Relaxed structures: Au

The amount of Cr in Au was varied, by putting it in place of one Au atom in cells of 32, 16 and 8 atoms. In each cell the atoms and the lattice relaxed.

Cr substituting for Au in Au (Im-3m), 3.12% Cr, spin-polarized, relaxed in PBEsol (our DFT code):
{"group": "Fm-3m", "cell": {"a": 12.964}, "sites": [["Au", "4b", 0, 0, 0.5], ["Au", "8c", 0.25, 0.25, 0.25], ["Au", "24d", 0, 0.25, 0.25], ["Au", "24e", 0, 0, 0.2486], ["Au", "32f", 0.1237, 0.1237, 0.1237], ["Au", "32f", 0.1248, 0.1248, 0.3752], ["Cr", "4a", 0, 0, 0]]}

Cr substituting for Au in Au (Im-3m), 3.12% Cr, spin-polarized, relaxed in r2SCAN (VASP):
{"group": "Fm-3m", "cell": {"a": 13.115}, "sites": [["Au", "4b", 0, 0, 0.5], ["Au", "8c", 0.25, 0.25, 0.25], ["Au", "24d", 0, 0.25, 0.25], ["Au", "24e", 0, 0, 0.248], ["Au", "32f", 0.1241, 0.1241, 0.1241], ["Au", "32f", 0.1246, 0.1246, 0.3754], ["Cr", "4a", 0, 0, 0]]}

Cr substituting for Au in Au (Im-3m), 6.25% Cr, spin-polarized, relaxed in PBEsol (our DFT code):
{"group": "Pm-3m", "cell": {"a": 6.472}, "sites": [["Au", "1b", 0.5, 0.5, 0.5], ["Au", "3c", 0, 0.5, 0.5], ["Au", "3d", 0, 0, 0.5], ["Au", "8g", 0.2468, 0.2468, 0.2468], ["Cr", "1a", 0, 0, 0]]}

Cr substituting for Au in Au (Im-3m), 6.25% Cr, spin-polarized, relaxed in r2SCAN (VASP):
{"group": "Pm-3m", "cell": {"a": 6.547}, "sites": [["Au", "1b", 0.5, 0.5, 0.5], ["Au", "3c", 0, 0.5, 0.5], ["Au", "3d", 0, 0, 0.5], ["Au", "8g", 0.2471, 0.2471, 0.2471], ["Cr", "1a", 0, 0, 0]]}

Cr substituting for Au in Au (Im-3m), 12.5% Cr, spin-polarized, relaxed in PBEsol (our DFT code):
{"group": "R3m", "cell": {"a": 9.131, "c": 5.606}, "sites": [["Au", "3a", 0, 0, 0.4619], ["Au", "9b", 0.1737, 0.3475, 0.8525], ["Au", "9b", 0.1751, 0.3503, 0.3541], ["Cr", "3a", 0, 0, 0.9634]]}

Cr substituting for Au in Au (Im-3m), 12.5% Cr, spin-polarized, relaxed in r2SCAN (VASP):
{"group": "R3m", "cell": {"a": 9.24, "c": 5.675}, "sites": [["Au", "3a", 0, 0, 0.4606], ["Au", "9b", 0.1739, 0.3478, 0.8528], ["Au", "9b", 0.1752, 0.3504, 0.3545], ["Cr", "3a", 0, 0, 0.9627]]}

Cr substituting for Au in Au (Im-3m), 12.5% Cr, spin-polarized, relaxed in HSE06 (our DFT code):
{"group": "R3m", "cell": {"a": 9.251, "c": 5.67}, "sites": [["Au", "3a", 0, 0, 0.4831], ["Au", "9b", 0.1704, 0.3408, 0.8461], ["Au", "9b", 0.1707, 0.3415, 0.3467], ["Cr", "3a", 0, 0, 0.9834]]}

Cr substituting for Au in Au (Im-3m), 12.5% Cr, spin-polarized, relaxed in WC (SIESTA):
{"group": "R3m", "cell": {"a": 9.181, "c": 5.625}, "sites": [["Au", "3a", 0, 0, 0.4794], ["Au", "9b", 0.1703, 0.3405, 0.8415], ["Au", "9b", 0.1709, 0.3418, 0.3423], ["Cr", "3a", 0, 0, 0.9798]]}
